Relaxed point defects in Sr2Ta2O7 (Cmcm)

Each is one defect in a periodic cell, named by the atoms that it adds and removes. Nearby atoms may have rearranged, and its site needn't be the most stable one. Unless it was free, the lattice is the bulk crystal's, which may come from another functional.

One O vacancy (O55Sr16Ta16, charge +2), loosely relaxed in r2SCAN:
87
Lattice="-7.9158 0 5.7017 -7.9158 0 -5.7017 -5.9369 -13.6579 0" pbc="T T T"
Sr -9.945 -5.819 -4.458
O -9.904 -1.317 -4.452
Sr -11.811 -12.279 -4.293
O -11.921 -9.531 -4.27
Ta -7.916 -1.486 -4.232
Ta -13.877 -9.552 -4.102
O -13.916 -7.847 -3.344
O -9.926 -7.983 -3.03
O -17.653 -13.606 -2.869
O -14.032 -13.53 -2.904
O -9.851 -10.892 -2.843
O -8.059 -5.606 -2.839
O -11.779 -5.535 -2.827
O -14.02 -10.769 -2.716
O -11.76 -2.653 -2.719
O -8.027 -2.622 -2.697
O -5.936 -4.129 -1.663
O -11.892 -12.371 -1.624
Sr -11.928 -7.756 -1.603
O -13.861 -4.084 -1.613
Sr -8.04 -7.872 -1.545
Sr -15.773 -7.772 -1.488
Ta -17.787 -12.154 -1.43
Ta -9.909 -12.161 -1.434
Ta -7.914 -4.401 -1.44
Ta -3.963 -4.423 -1.431
Ta -11.866 -4.346 -1.392
Sr -13.841 -1.46 -1.381
Sr -9.928 -1.461 -1.378
Sr -5.908 -1.534 -1.399
Ta -13.845 -12.271 -1.309
O -15.816 -12.397 -1.173
O -7.923 -12.344 -1.226
O -9.876 -4.101 -1.153
O -4.157 -5.781 -0.155
O -17.803 -8.07 -0.053
O -10.011 -8.078 -0.056
O -7.746 -5.755 -0.148
O -15.721 -5.681 -0.074
O -11.978 -5.68 -0.107
O -21.626 -13.637 0.019
O -5.828 -10.869 0.041
O -13.793 -8.108 0.027
O -12.017 -2.763 0.039
O -15.692 -2.72 0.035
O -7.749 -0.09 -0.048
O -4.103 -0.08 -0.03
O -12.02 -0.045 -0.004
O -17.887 -10.99 0.097
O -13.738 -11.02 0.133
O -10.015 -11.025 0.11
O -7.711 -2.838 0.099
O -4.163 -2.845 0.087
O -7.868 -9.523 1.103
Sr -9.854 -5.822 1.242
O -9.879 -1.315 1.241
Ta -17.802 -9.298 1.347
Ta -9.889 -9.305 1.336
Sr -7.979 -12.273 1.4
O -15.832 -9.553 1.388
Ta -13.838 -9.312 1.44
Ta -3.972 -1.529 1.445
Sr -15.854 -12.185 1.472
Sr -11.852 -12.223 1.495
Sr -13.843 -5.803 1.519
Ta -7.915 -1.556 1.482
Ta -11.865 -1.513 1.46
O -11.848 -9.552 1.634
Sr -5.955 -5.324 1.554
O -13.851 -1.27 1.673
O -5.946 -1.274 1.687
O -9.747 -7.999 2.66
O -17.644 -13.615 2.831
O -14.001 -13.617 2.85
O -13.883 -8.029 2.833
O -13.945 -10.924 2.851
O -9.702 -10.891 2.856
O -11.719 -5.63 2.864
O -8.035 -5.535 2.908
O -11.749 -2.677 2.981
O -8.06 -2.675 2.992
Sr -11.731 -7.889 4.042
O -11.858 -12.336 4.119
Ta -13.853 -12.167 4.276
Ta -7.934 -4.35 4.335
Sr -9.91 -1.447 4.33
O -9.921 -4.118 4.592

One Sr vacancy (O56Sr15Ta16, charge -3, atomic moments summing to 0.8 μB), loosely relaxed in r2SCAN:
87
Lattice="-7.9158 0 5.7017 -7.9158 0 -5.7017 -5.9369 -13.6579 0" pbc="T T T"
O -7.937 -0.01 -5.685
Sr -11.871 -12.205 -4.284
O -11.871 -9.575 -4.266
Ta -13.857 -9.343 -4.285
Sr -9.885 -5.872 -4.283
Ta -7.927 -1.485 -4.282
O -9.881 -1.351 -4.303
O -13.858 -10.968 -2.908
O -9.871 -10.954 -2.896
O -13.838 -8.04 -2.915
O -9.899 -8.041 -2.921
O -11.862 -5.651 -2.79
O -7.933 -5.638 -2.777
O -11.855 -2.722 -2.804
O -7.899 -2.73 -2.809
O -11.812 -0.036 -2.809
O -7.946 -0.023 -2.847
O -11.867 -12.393 -1.529
Ta -17.828 -12.162 -1.483
O -13.845 -4.101 -1.458
Sr -13.849 -1.424 -1.452
O -7.923 -12.385 -1.408
O -15.82 -12.344 -1.411
Ta -13.837 -12.157 -1.375
Ta -9.906 -12.152 -1.374
Sr -15.826 -7.845 -1.43
Sr -11.868 -7.828 -1.414
Sr -7.918 -7.845 -1.429
Ta -11.87 -4.343 -1.441
Ta -7.913 -4.339 -1.406
Ta -3.956 -4.325 -1.408
O -9.899 -4.091 -1.418
O -5.941 -4.118 -1.433
Sr -9.889 -1.438 -1.431
Sr -5.936 -1.446 -1.415
O -15.828 -5.634 -0.075
O -11.876 -5.636 -0.073
O -7.911 -5.648 -0.059
O -3.952 -5.64 -0.063
O -15.791 -2.725 -0.065
O -11.909 -2.728 -0.052
O -7.92 -2.721 -0.065
O -3.95 -2.725 -0.068
O -13.901 -10.884 0.014
O -9.822 -10.876 0.007
O -11.839 -0.024 -0.003
O -7.974 -0.035 -0.036
O -3.91 -0.035 -0.037
O -17.794 -10.973 0.077
O -5.964 -10.958 0.066
O -17.82 -8.038 0.053
O -13.859 -8.008 0.069
O -9.884 -8.01 0.073
O -5.923 -8.036 0.059
Sr -15.825 -12.187 1.429
Sr -7.913 -12.192 1.422
O -15.829 -9.539 1.419
O -11.872 -9.464 1.433
O -7.913 -9.535 1.441
Ta -17.803 -9.344 1.412
Ta -13.823 -9.319 1.425
Ta -9.921 -9.32 1.432
Sr -5.928 -5.87 1.424
Sr -13.858 -5.838 1.434
Sr -9.896 -5.844 1.428
Ta -11.858 -1.482 1.421
Ta -7.884 -1.455 1.428
Ta -3.98 -1.454 1.428
O -9.903 -1.358 1.421
O -5.935 -1.411 1.416
O -13.85 -1.27 1.432
O -13.935 -10.875 2.848
O -9.822 -10.884 2.838
O -13.861 -8.003 2.779
O -9.886 -8.004 2.783
O -11.842 -0.003 2.828
O -11.874 -5.623 2.916
O -7.902 -5.649 2.907
O -11.893 -2.715 2.906
O -7.923 -2.722 2.901
O -7.969 -0.033 2.889
Ta -13.828 -12.158 4.222
Sr -11.875 -7.809 4.254
Ta -7.912 -4.341 4.257
O -9.885 -4.113 4.257
Sr -9.892 -1.435 4.276
O -11.876 -12.363 4.389

One Ta vacancy (O56Sr16Ta15, charge -5), loosely relaxed in r2SCAN:
87
Lattice="-7.9158 0 5.7017 -7.9158 0 -5.7017 -5.9369 -13.6579 0" pbc="T T T"
Sr -11.76 -12.35 -4.278
O -11.865 -9.504 -4.274
Ta -13.845 -9.333 -4.276
Sr -9.936 -5.783 -4.275
Ta -7.964 -1.524 -4.278
O -9.938 -1.197 -4.276
O -13.845 -10.922 -2.91
O -9.9 -10.869 -2.904
O -13.864 -8.029 -2.915
O -9.872 -7.988 -2.915
O -11.873 -2.764 -2.869
O -13.943 -13.622 -2.825
O -11.878 -5.678 -2.794
O -7.892 -5.669 -2.792
O -7.944 -2.751 -2.807
O -9.883 -13.55 -2.721
Sr -5.759 -1.495 -1.772
O -11.878 -12.254 -1.45
Sr -11.871 -7.81 -1.457
O -9.87 -4.185 -1.456
Ta -17.81 -12.155 -1.415
O -15.824 -12.237 -1.406
Ta -13.851 -12.19 -1.428
Ta -9.894 -12.155 -1.439
O -7.908 -12.231 -1.438
Sr -15.83 -7.825 -1.428
Sr -7.915 -7.824 -1.418
Ta -7.912 -4.372 -1.426
O -13.873 -4.171 -1.449
O -5.957 -4.173 -1.402
Ta -11.873 -4.347 -1.346
Sr -13.673 -1.492 -1.082
Sr -10.064 -1.491 -1.092
O -11.865 -2.831 -0.238
O -17.807 -13.541 -0.122
O -15.807 -5.666 -0.057
O -11.876 -5.726 -0.054
O -7.927 -5.666 -0.056
O -3.961 -5.676 -0.053
O -7.886 -2.749 -0.051
O -13.769 -13.623 -0.031
O -9.891 -13.587 0.013
O -6.023 -13.622 -0.03
O -17.822 -10.859 0.041
O -3.954 -2.757 0.009
O -15.86 -2.748 -0.05
O -13.844 -10.924 0.052
O -9.9 -10.888 0.081
O -5.919 -10.921 0.054
O -17.79 -7.983 0.068
O -13.857 -8.035 0.062
O -9.894 -8.004 0.06
O -5.947 -8.027 0.065
Sr -15.943 -12.359 1.425
Sr -11.861 -12.233 1.424
Sr -7.928 -12.232 1.423
O -15.834 -9.548 1.421
O -11.878 -9.533 1.427
O -7.911 -9.54 1.42
Ta -17.803 -9.29 1.425
Ta -13.86 -9.343 1.425
Ta -9.897 -9.316 1.424
Sr -13.84 -5.871 1.427
Sr -9.904 -5.844 1.428
Sr -5.892 -5.821 1.426
Ta -7.868 -1.526 1.423
Ta -3.958 -1.516 1.425
O -14.052 -1.161 1.426
O -9.695 -1.171 1.418
O -5.893 -1.192 1.426
O -9.889 -13.596 2.845
O -13.849 -10.928 2.791
O -9.894 -10.896 2.76
O -13.859 -8.039 2.791
O -9.89 -8.009 2.793
O -13.779 -13.625 2.878
O -11.876 -5.732 2.906
O -7.925 -5.669 2.91
O -7.89 -2.754 2.894
O -11.867 -2.838 3.082
Sr -10.064 -1.497 3.934
Ta -11.874 -4.35 4.196
O -11.879 -12.254 4.287
Ta -13.851 -12.19 4.275
Sr -11.871 -7.811 4.309
Ta -7.912 -4.373 4.276
O -9.87 -4.186 4.304

One Ta vacancy (O56Sr16Ta15, charge -4, atomic moments summing to 0.9 μB), loosely relaxed in r2SCAN:
87
Lattice="-7.9158 0 5.7017 -7.9158 0 -5.7017 -5.9369 -13.6579 0" pbc="T T T"
Sr -11.774 -12.338 -4.279
O -11.861 -9.504 -4.268
Ta -13.843 -9.33 -4.277
Sr -9.904 -5.784 -4.275
Ta -7.952 -1.527 -4.278
O -9.931 -1.212 -4.282
O -13.838 -10.929 -2.914
O -9.898 -10.866 -2.906
O -13.864 -8.029 -2.914
O -9.872 -7.978 -2.914
O -11.872 -2.781 -2.878
O -13.949 -13.631 -2.818
O -11.878 -5.697 -2.812
O -7.883 -5.668 -2.789
O -7.933 -2.754 -2.805
O -9.877 -13.555 -2.704
Sr -5.807 -1.448 -1.736
O -11.878 -12.262 -1.45
Ta -9.894 -12.138 -1.457
Sr -11.872 -7.842 -1.451
O -13.864 -4.178 -1.467
O -9.878 -4.19 -1.475
O -15.825 -12.237 -1.409
Ta -13.851 -12.182 -1.428
O -7.91 -12.234 -1.426
Ta -17.81 -12.138 -1.397
Sr -15.83 -7.833 -1.426
Sr -7.914 -7.832 -1.414
Ta -11.873 -4.381 -1.411
Ta -7.912 -4.372 -1.426
Ta -3.957 -4.382 -1.441
O -5.948 -4.181 -1.387
Sr -13.724 -1.445 -1.119
Sr -10.014 -1.445 -1.128
O -11.867 -2.771 -0.316
O -17.805 -13.545 -0.139
O -15.797 -5.665 -0.058
O -11.874 -5.687 -0.058
O -7.937 -5.668 -0.059
O -7.895 -2.751 -0.056
O -15.846 -2.748 -0.054
O -13.769 -13.628 -0.033
O -9.895 -13.616 0.017
O -6.022 -13.627 -0.032
O -17.827 -10.854 0.041
O -3.962 -5.694 -0.036
O -3.957 -2.775 0.018
O -13.846 -10.928 0.054
O -9.905 -10.913 0.09
O -5.907 -10.925 0.056
O -17.795 -7.973 0.068
O -13.85 -8.033 0.063
O -9.902 -8.021 0.06
O -5.942 -8.026 0.065
Sr -15.933 -12.355 1.424
Sr -11.875 -12.22 1.424
Sr -7.914 -12.219 1.422
O -15.837 -9.546 1.415
O -11.882 -9.543 1.434
O -7.908 -9.546 1.415
Ta -17.803 -9.274 1.425
Ta -13.862 -9.34 1.425
Ta -9.897 -9.332 1.425
Sr -13.845 -5.878 1.428
Sr -9.897 -5.87 1.427
Sr -5.924 -5.836 1.427
Ta -7.881 -1.531 1.423
Ta -3.958 -1.445 1.424
O -14.043 -1.159 1.428
O -9.706 -1.175 1.417
O -5.9 -1.205 1.43
O -9.892 -10.922 2.749
O -9.885 -13.627 2.843
O -13.86 -10.935 2.787
O -13.857 -8.038 2.791
O -9.894 -8.026 2.795
O -13.782 -13.634 2.885
O -11.873 -5.693 2.911
O -7.936 -5.671 2.913
O -7.901 -2.757 2.897
O -11.868 -2.779 3.155
Sr -10.013 -1.452 3.972
O -11.877 -12.261 4.277
Ta -13.852 -12.183 4.275
Sr -11.872 -7.842 4.299
Ta -7.912 -4.373 4.276
O -9.878 -4.191 4.326

One interstitial O atom (O57Sr16Ta16, charge -2), loosely relaxed in r2SCAN:
89
Lattice="-7.9158 0 5.7017 -7.9158 0 -5.7017 -5.9369 -13.6579 0" pbc="T T T"
Sr -11.91 -12.178 -4.221
Ta -13.865 -9.288 -4.217
Ta -7.911 -1.47 -4.248
O -11.916 -9.495 -4.099
Sr -9.905 -5.865 -4.147
O -9.906 -1.382 -4.139
O -13.878 -10.974 -2.895
O -9.943 -10.962 -2.872
O -13.927 -8 -2.871
O -9.888 -8.042 -2.874
O -12.036 -2.802 -2.878
O -7.666 -0.055 -2.895
O -4.066 -0.039 -2.852
O -11.964 -5.698 -2.751
O -7.843 -5.684 -2.756
O -7.784 -2.771 -2.847
O -15.843 -12.946 -2.146
O -9.906 -4.149 -1.616
O -7.924 -12.354 -1.496
Ta -9.99 -12.16 -1.39
Ta -17.531 -12.105 -1.366
Ta -14.157 -12.106 -1.37
Sr -11.878 -7.892 -1.435
Sr -7.919 -7.881 -1.399
Ta -11.891 -4.388 -1.415
Ta -7.913 -4.382 -1.416
Ta -3.962 -4.331 -1.389
Sr -9.905 -1.559 -1.432
Sr -13.842 -1.432 -1.42
Sr -5.966 -1.42 -1.424
O -11.905 -12.401 -1.304
Sr -15.848 -7.885 -1.344
O -13.856 -4.126 -1.254
O -5.953 -4.119 -1.254
O -15.846 -11.165 -0.772
O -15.908 -2.68 -0.09
O -11.767 -2.699 -0.101
O -8.053 -2.723 -0.074
O -3.902 -2.657 -0.119
O -14.157 -13.652 -0.025
O -17.528 -13.624 0.001
O -9.768 -13.638 0.027
O -9.914 -10.904 0.047
O -15.918 -5.625 -0.025
O -11.809 -5.643 -0.038
O -7.995 -5.648 -0.044
O -3.889 -5.603 -0.025
O -0.15 -0.002 0.001
O -18.078 -10.919 0.129
O -5.925 -10.92 0.068
O -17.85 -8.028 0.109
O -13.84 -8.037 0.086
O -9.915 -8.017 0.113
O -5.924 -8.009 0.104
O -13.627 -10.958 0.159
O -13.825 -1.281 1.158
O -5.986 -1.283 1.152
Sr -7.923 -12.164 1.275
O -7.924 -9.566 1.427
Ta -17.829 -9.34 1.437
Ta -13.851 -9.339 1.439
Sr -13.847 -5.859 1.396
Sr -5.96 -5.818 1.398
Ta -11.875 -1.503 1.423
Ta -7.933 -1.503 1.421
Sr -11.847 -12.184 1.483
O -15.841 -9.558 1.504
Ta -9.9 -9.294 1.476
Sr -9.897 -5.833 1.531
Ta -3.984 -1.473 1.454
Sr -15.827 -12.182 1.577
O -11.85 -9.506 1.562
O -9.906 -1.397 1.656
O -9.891 -10.998 2.787
O -13.86 -8.035 2.805
O -9.857 -8.006 2.841
O -12.055 -2.767 2.827
O -4.228 -0.086 2.831
O -7.831 -0.004 2.815
O -13.82 -10.932 2.856
O -7.757 -2.739 2.855
O -11.934 -5.639 2.959
O -7.873 -5.626 2.957
O -9.904 -4.05 4.13
Ta -13.772 -12.158 4.315
Sr -11.887 -7.835 4.273
Ta -7.926 -4.34 4.32
Sr -9.901 -1.405 4.31
O -11.861 -12.41 4.399

One interstitial Sr atom (O56Sr17Ta16, charge +2), loosely relaxed in r2SCAN:
89
Lattice="-7.9158 0 5.7017 -7.9158 0 -5.7017 -5.9369 -13.6579 0" pbc="T T T"
O -11.874 -9.593 -4.47
Sr -9.924 -5.779 -4.421
Sr -11.872 -12.214 -4.284
Ta -13.855 -9.359 -4.308
Ta -7.915 -1.538 -4.321
O -9.901 -1.328 -4.095
O -13.775 -7.972 -3.09
O -9.88 -7.982 -3.06
O -13.722 -13.552 -2.971
O -7.83 -5.321 -3
O -10.093 -13.647 -2.933
O -11.924 -5.632 -2.924
O -13.694 -10.867 -2.815
O -9.975 -10.907 -2.76
O -12.007 -2.711 -2.758
O -7.815 -2.523 -2.691
O -7.912 -12.433 -1.654
Sr -15.83 -7.873 -1.657
Sr -7.915 -7.265 -1.749
O -15.835 -12.365 -1.62
O -9.912 -4.054 -1.639
Ta -9.958 -12.341 -1.458
Ta -13.863 -12.188 -1.453
Sr -11.828 -7.95 -1.503
Ta -11.856 -4.443 -1.512
Ta -7.923 -4.186 -1.501
Sr -9.931 -1.472 -1.451
Ta -17.803 -12.206 -1.448
Sr -13.819 -1.551 -1.419
Sr -5.919 -1.467 -1.418
Sr -7.917 -9.993 -1.337
O -13.84 -4.173 -1.267
O -5.932 -4.045 -1.281
O -11.891 -12.439 -1.213
O -9.628 -8.329 -0.162
O -15.899 -5.773 -0.215
O -11.732 -5.793 -0.213
O -3.955 -5.794 -0.221
O -8.003 -5.536 -0.192
O -6.196 -8.275 -0.136
O -17.732 -8.16 -0.082
O -13.925 -8.142 -0.078
O -3.828 -0.167 -0.096
O -11.705 -0.118 -0.064
O -8.078 -0.081 -0.065
O -15.964 -2.869 0.045
O -11.753 -2.859 0.016
O -3.801 -2.882 0.04
O -8.078 -2.757 -0.001
O -17.719 -11.072 0.106
O -13.953 -11.056 0.106
O -9.714 -11.119 0.068
O -6.112 -11.111 0.068
Sr -13.83 -5.828 1.136
O -11.87 -9.601 1.233
Sr -5.949 -5.831 1.233
O -13.854 -1.353 1.211
O -5.936 -1.354 1.217
Ta -17.799 -9.337 1.331
Ta -13.856 -9.341 1.33
Sr -15.835 -12.308 1.379
Sr -11.862 -12.23 1.4
Ta -9.887 -9.359 1.382
Sr -9.898 -5.719 1.429
Ta -11.869 -1.579 1.385
Ta -3.959 -1.599 1.409
Ta -7.919 -1.53 1.41
Sr -7.922 -12.345 1.466
O -15.832 -9.682 1.609
O -7.916 -9.694 1.602
O -9.896 -1.303 1.644
O -9.97 -7.959 2.601
O -13.869 -8.011 2.652
O -13.657 -13.631 2.761
O -10.03 -13.644 2.794
O -12.001 -5.611 2.78
O -7.83 -5.622 2.787
O -13.761 -10.906 2.944
O -10.054 -10.919 2.863
O -11.956 -2.681 2.95
O -7.814 -2.681 2.947
O -9.903 -4.186 4.079
Ta -13.779 -12.329 4.244
Sr -11.909 -7.944 4.195
Ta -11.904 -4.427 4.194
Ta -7.907 -4.428 4.209
Sr -9.905 -1.6 4.266
O -11.858 -12.465 4.504
O -8.072 -0.158 5.599

One interstitial Ta atom (O56Sr16Ta17, charge +5), loosely relaxed in r2SCAN:
89
Lattice="-7.9158 0 5.7017 -7.9158 0 -5.7017 -5.9369 -13.6579 0" pbc="T T T"
Sr -11.883 -12.256 -4.275
O -11.783 -9.45 -4.276
Ta -13.798 -9.329 -4.277
Sr -10.068 -4.459 -4.279
Ta -7.927 -1.498 -4.277
O -9.907 -1.377 -4.284
O -9.364 -7.979 -3.057
O -7.924 -5.653 -2.991
O -13.828 -10.976 -2.914
O -9.956 -10.892 -2.853
O -13.745 -8.06 -2.921
O -7.923 -2.818 -2.876
O -11.867 -0.01 -2.851
O -11.825 -5.602 -2.819
O -11.839 -2.752 -2.836
O -7.937 -0.049 -2.831
Sr -15.833 -8.148 -1.795
Ta -17.822 -12.175 -1.457
Sr -11.827 -7.729 -1.487
O -9.877 -4.115 -1.492
O -5.966 -4.126 -1.508
O -11.879 -12.422 -1.427
O -15.838 -12.337 -1.431
O -7.923 -12.337 -1.408
Ta -13.853 -12.201 -1.444
Ta -9.907 -12.176 -1.395
Ta -11.88 -4.376 -1.427
Ta -7.921 -4.419 -1.404
Ta -3.964 -4.374 -1.428
O -13.881 -4.122 -1.354
Sr -13.869 -1.474 -1.436
Sr -9.892 -1.47 -1.417
Sr -5.954 -1.475 -1.415
Sr -7.915 -8.16 -1.064
O -7.918 -5.752 -0.134
O -11.929 -5.618 -0.052
O -7.907 -2.813 -0.06
O -17.791 -13.642 0.018
O -17.874 -10.894 0.004
O -13.812 -10.927 0.024
O -3.91 -5.604 -0.037
O -15.831 -2.827 0.034
O -3.931 -2.753 -0.015
O -11.934 -2.746 -0.019
O -7.943 -0.043 0.007
O -3.962 -0.01 0
O -5.908 -10.981 0.067
O -9.93 -10.948 0.064
O -5.829 -8.063 0.065
O -10.006 -8.049 0.065
O -15.833 -5.661 0.129
O -17.28 -7.979 0.203
O -14.415 -7.998 0.205
Sr -15.81 -12.353 1.425
Sr -11.889 -12.27 1.425
Sr -7.926 -12.183 1.425
O -15.842 -9.861 1.424
Ta -17.781 -9.492 1.425
Ta -13.888 -9.484 1.425
O -11.976 -9.456 1.431
O -7.919 -9.445 1.422
Ta -9.968 -9.314 1.425
Ta -15.843 -7.191 1.425
Sr -9.944 -5.852 1.418
Sr -5.901 -5.854 1.422
Sr -13.687 -4.472 1.425
Ta -7.92 -1.579 1.425
Ta -11.856 -1.469 1.425
Ta -3.987 -1.477 1.425
O -13.856 -1.352 1.432
O -9.887 -1.38 1.419
O -5.956 -1.324 1.433
O -14.412 -7.989 2.64
O -17.782 -13.641 2.832
O -13.821 -10.924 2.832
O -9.923 -10.946 2.787
O -10.006 -8.043 2.779
O -7.951 -0.039 2.841
O -11.922 -5.613 2.896
O -7.915 -2.805 2.918
O -11.927 -2.743 2.872
O -7.923 -5.744 2.976
O -11.878 -12.421 4.266
Ta -13.853 -12.2 4.293
Sr -11.831 -7.729 4.327
Ta -7.919 -4.417 4.251
Sr -9.892 -1.468 4.267
O -9.876 -4.117 4.354
O -7.927 -0.055 5.678

One interstitial Ta atom (O56Sr16Ta17, charge +4, atomic moments summing to 0.7 μB), loosely relaxed in r2SCAN:
89
Lattice="-7.9158 0 5.7017 -7.9158 0 -5.7017 -5.9369 -13.6579 0" pbc="T T T"
Sr -11.885 -12.246 -4.275
O -11.785 -9.453 -4.274
Ta -13.795 -9.34 -4.276
Sr -10.063 -4.455 -4.28
Ta -7.926 -1.486 -4.276
O -9.907 -1.393 -4.286
O -9.37 -7.97 -3.055
O -7.932 -5.634 -2.989
O -13.825 -10.967 -2.917
O -13.747 -8.057 -2.921
O -7.919 -2.818 -2.873
O -11.861 -0.014 -2.855
O -9.96 -10.899 -2.848
O -11.825 -5.604 -2.82
O -11.844 -2.756 -2.835
O -7.943 -0.046 -2.838
Sr -15.83 -8.149 -1.782
Sr -11.827 -7.736 -1.488
O -9.881 -4.108 -1.491
O -5.963 -4.131 -1.51
O -11.878 -12.44 -1.426
O -15.839 -12.342 -1.428
O -7.924 -12.343 -1.408
Ta -17.821 -12.176 -1.448
Ta -13.853 -12.202 -1.436
Ta -9.906 -12.177 -1.403
Ta -11.88 -4.375 -1.426
Ta -7.921 -4.403 -1.398
Ta -3.964 -4.374 -1.428
O -13.878 -4.126 -1.356
Sr -13.872 -1.476 -1.436
Sr -9.89 -1.468 -1.418
Sr -5.956 -1.477 -1.416
Sr -7.911 -8.164 -1.073
O -7.92 -5.755 -0.138
O -11.923 -5.622 -0.053
O -7.901 -2.823 -0.059
O -17.786 -13.655 0.016
O -17.878 -10.901 0
O -13.81 -10.925 0.013
O -3.913 -5.606 -0.037
O -15.824 -2.825 0.029
O -11.939 -2.754 -0.02
O -3.937 -2.758 -0.015
O -7.949 -0.055 0.007
O -3.958 -0.017 0.002
O -9.932 -10.95 0.069
O -5.909 -10.971 0.069
O -10.002 -8.052 0.064
O -5.829 -8.061 0.068
O -15.839 -5.641 0.127
O -17.289 -7.969 0.204
O -14.412 -7.976 0.209
Sr -15.806 -12.342 1.425
Sr -11.891 -12.256 1.424
Sr -7.919 -12.179 1.426
O -15.842 -9.862 1.425
Ta -17.776 -9.479 1.425
Ta -13.891 -9.475 1.424
O -11.969 -9.462 1.431
O -7.92 -9.449 1.423
Ta -9.968 -9.323 1.425
Ta -15.843 -7.167 1.424
Sr -9.939 -5.87 1.418
Sr -5.906 -5.87 1.423
Sr -13.692 -4.481 1.424
Ta -7.92 -1.561 1.425
Ta -11.858 -1.466 1.425
Ta -3.987 -1.47 1.425
O -9.89 -1.391 1.418
O -13.855 -1.345 1.434
O -5.955 -1.32 1.434
O -14.409 -7.968 2.638
O -17.774 -13.652 2.832
O -13.818 -10.923 2.841
O -9.922 -10.947 2.783
O -10.002 -8.046 2.78
O -7.957 -0.051 2.841
O -11.915 -5.617 2.896
O -11.932 -2.751 2.872
O -7.914 -2.816 2.915
O -7.925 -5.747 2.979
Ta -7.921 -4.401 4.246
O -11.877 -12.436 4.265
Ta -13.853 -12.202 4.286
Sr -11.833 -7.736 4.325
Sr -9.892 -1.466 4.269
O -9.88 -4.108 4.355
O -7.931 -0.052 5.684

O in place of one Sr atom (O57Sr15Ta16, charge -2), loosely relaxed in r2SCAN:
88
Lattice="-7.9158 0 5.7017 -7.9158 0 -5.7017 -5.9369 -13.6579 0" pbc="T T T"
O -9.877 -1.373 -4.481
Sr -11.86 -12.219 -4.337
Ta -13.864 -9.388 -4.27
Sr -9.886 -5.875 -4.275
Ta -7.912 -1.511 -4.274
O -11.853 -9.603 -4.107
O -13.937 -11.202 -3.219
O -9.765 -10.995 -2.907
O -13.928 -8.135 -2.865
O -9.821 -8.09 -2.858
O -7.992 -2.763 -2.814
O -11.758 -2.735 -2.808
O -8.107 -0.076 -2.809
O -11.608 -0.041 -2.827
O -11.803 -5.7 -2.727
O -7.997 -5.674 -2.715
O -11.864 -12.459 -1.694
O -13.841 -4.12 -1.583
O -5.927 -4.145 -1.581
Ta -17.822 -12.17 -1.478
Ta -13.829 -12.202 -1.481
Ta -9.914 -12.171 -1.375
Sr -11.914 -7.933 -1.405
Ta -11.868 -4.375 -1.393
Ta -7.91 -4.374 -1.377
Ta -3.944 -4.368 -1.387
Sr -13.841 -1.461 -1.449
Sr -9.876 -1.459 -1.397
Sr -5.933 -1.466 -1.414
O -9.888 -4.092 -1.252
O -7.906 -12.364 -1.232
O -15.793 -12.293 -1.226
Sr -15.785 -7.915 -1.24
Sr -7.937 -7.891 -1.23
O -13.676 -10.277 -1.015
O -5.757 -10.872 -0.102
O -7.866 -0.082 -0.074
O -3.997 -0.072 -0.068
O -21.65 -13.648 0.034
O -17.91 -10.967 0.024
O -9.984 -10.896 -0.006
O -7.844 -5.657 -0.008
O -15.776 -5.609 -0.021
O -11.929 -5.615 -0.012
O -3.998 -5.635 -0.023
O -7.759 -2.753 -0.022
O -15.665 -2.716 -0.044
O -12.02 -2.734 -0.036
O -4.082 -2.749 -0.021
O -11.946 -0.036 -0.015
O -17.874 -8.027 0.121
O -9.988 -8.02 0.13
O -5.834 -8.034 0.13
O -13.638 -11.066 0.281
O -13.785 -7.907 0.251
O -15.814 -9.558 1.235
O -7.909 -9.582 1.219
O -9.885 -1.396 1.238
Sr -15.832 -12.215 1.412
Sr -7.964 -12.248 1.366
Sr -9.886 -5.866 1.419
Ta -11.856 -1.5 1.437
Ta -7.88 -1.461 1.418
Ta -3.966 -1.489 1.433
Ta -17.804 -9.345 1.467
Ta -9.929 -9.341 1.479
Sr -5.918 -5.906 1.544
Ta -13.839 -9.248 1.568
Sr -13.86 -5.767 1.57
O -13.846 -1.265 1.632
O -5.916 -1.338 1.613
O -11.881 -9.411 1.701
O -14.061 -10.894 2.834
O -9.705 -10.922 2.829
O -9.746 -8.068 2.835
O -11.664 -0.024 2.815
O -13.96 -8.005 2.93
O -11.791 -2.736 2.909
O -7.992 -2.716 2.898
O -8.123 -0.031 2.855
O -11.788 -5.679 2.967
O -7.959 -5.672 2.96
O -11.854 -12.431 4.155
Ta -13.828 -12.156 4.215
Sr -11.841 -7.873 4.255
Ta -7.905 -4.362 4.28
Sr -9.893 -1.438 4.273
O -9.884 -4.077 4.416
